Relaxed crystal structures

In2TaNb2S6 (R32), relaxed in r2SCAN+rVV10:
{"group": "R32", "cell": {"a": 5.795, "c": 24.476}, "sites": [["In", "6c", 0, 0, 0.1493], ["Ta", "3a", 0, 0, 0], ["Nb", "6c", 0, 0, 0.3331], ["S", "18f", 0.0011, 0.3336, 0.0635]]}

Ta3S4 (P63/mmc), relaxed in r2SCAN+rVV10:
{"group": "P6_3/mmc", "cell": {"a": 3.29, "c": 25.371}, "sites": [["Ta", "2b", 0, 0, 0.25], ["Ta", "4e", 0, 0, 0.1212], ["S", "4f", "1/3", "2/3", 0.1858], ["S", "4f", "1/3", "2/3", 0.0599]]}

Ta3S4 (P-3m1), relaxed in r2SCAN+rVV10:
{"group": "P-3m1", "cell": {"a": 3.202, "c": 13.401}, "sites": [["Ta", "1a", 0, 0, 0], ["Ta", "2d", "2/3", "1/3", 0.2708], ["S", "2d", "1/3", "2/3", 0.1356], ["S", "2d", "1/3", "2/3", 0.3879]]}

Ta2S3 (P-31m), relaxed in r2SCAN+rVV10:
{"group": "P-31m", "cell": {"a": 5.665, "c": 12.596}, "sites": [["Ta", "2c", "1/3", "2/3", 0], ["Ta", "2e", 0, 0, 0.2595], ["Ta", "4h", "1/3", "2/3", 0.2576], ["S", "6k", 0.3222, 0, 0.1266], ["S", "6k", 0.3364, 0, 0.3817]]}

Ta7S (P4/nmm), no spin, relaxed in r2SCAN+rVV10:
{"group": "P4/nmm", "origin": 2, "cell": {"a": 3.297, "c": 25.848}, "sites": [["Ta", "2c", 0.25, 0.25, 0.0317], ["Ta", "2c", 0.25, 0.25, 0.9042], ["Ta", "2c", 0.25, 0.25, 0.1589], ["Ta", "2c", 0.25, 0.25, 0.7777], ["Ta", "2c", 0.25, 0.25, 0.287], ["Ta", "2c", 0.25, 0.25, 0.6512], ["Ta", "2c", 0.25, 0.25, 0.4149], ["S", "2c", 0.25, 0.25, 0.5466]]}

Ta2S3 (Pm), relaxed in r2SCAN+rVV10:
{"group": "Pm", "cell": {"a": 5.754, "b": 3.238, "c": 19.024, "beta": 95.63}, "sites": [["Ta", "1a", 0, 0, 0], ["Ta", "1b", 0.5009, 0.5, 0.0021], ["Ta", "1a", 0.0685, 0, 0.1714], ["Ta", "1b", 0.4558, 0.5, 0.8308], ["Ta", "1a", 0.1333, 0, 0.3408], ["Ta", "1b", 0.6415, 0.5, 0.3395], ["Ta", "1a", 0.9177, 0, 0.6626], ["Ta", "1b", 0.4087, 0.5, 0.6613], ["S", "1a", 0.362, 0, 0.0854], ["S", "1b", 0.8545, 0.5, 0.0875], ["S", "1a", 0.2977, 0, 0.9146], ["S", "1b", 0.8071, 0.5, 0.9166], ["S", "1a", 0.7759, 0, 0.2542], ["S", "1b", 0.2824, 0.5, 0.2535], ["S", "1a", 0.6149, 0, 0.7483], ["S", "1b", 0.1077, 0.5, 0.748], ["S", "1a", 0.8318, 0, 0.4231], ["S", "1b", 0.3325, 0.5, 0.4221], ["S", "1a", 0.5552, 0, 0.58], ["S", "1b", 0.0536, 0.5, 0.5789]]}

Ta5S8 (P2/m), no spin, relaxed in r2SCAN+rVV10:
{"group": "P2/m", "cell": {"a": 5.746, "b": 3.256, "c": 12.473, "beta": 90.93}, "sites": [["Ta", "1a", 0, 0, 0], ["Ta", "2m", -0.0015, 0, 0.2585], ["Ta", "2n", 0.4908, 0.5, 0.2565], ["S", "2m", 0.3238, 0, 0.1271], ["S", "2n", 0.8173, 0.5, 0.1257], ["S", "2m", 0.3318, 0, 0.3828], ["S", "2n", 0.8307, 0.5, 0.3814]]}

Ta2S3 (P-31m), relaxed in r2SCAN:
{"group": "P-31m", "cell": {"a": 5.685, "c": 12.861}, "sites": [["Ta", "2c", "1/3", "2/3", 0], ["Ta", "2e", 0, 0, 0.2544], ["Ta", "4h", "1/3", "2/3", 0.2527], ["S", "6k", 0.3229, 0, 0.1245], ["S", "6k", 0.3363, 0, 0.3741]]}
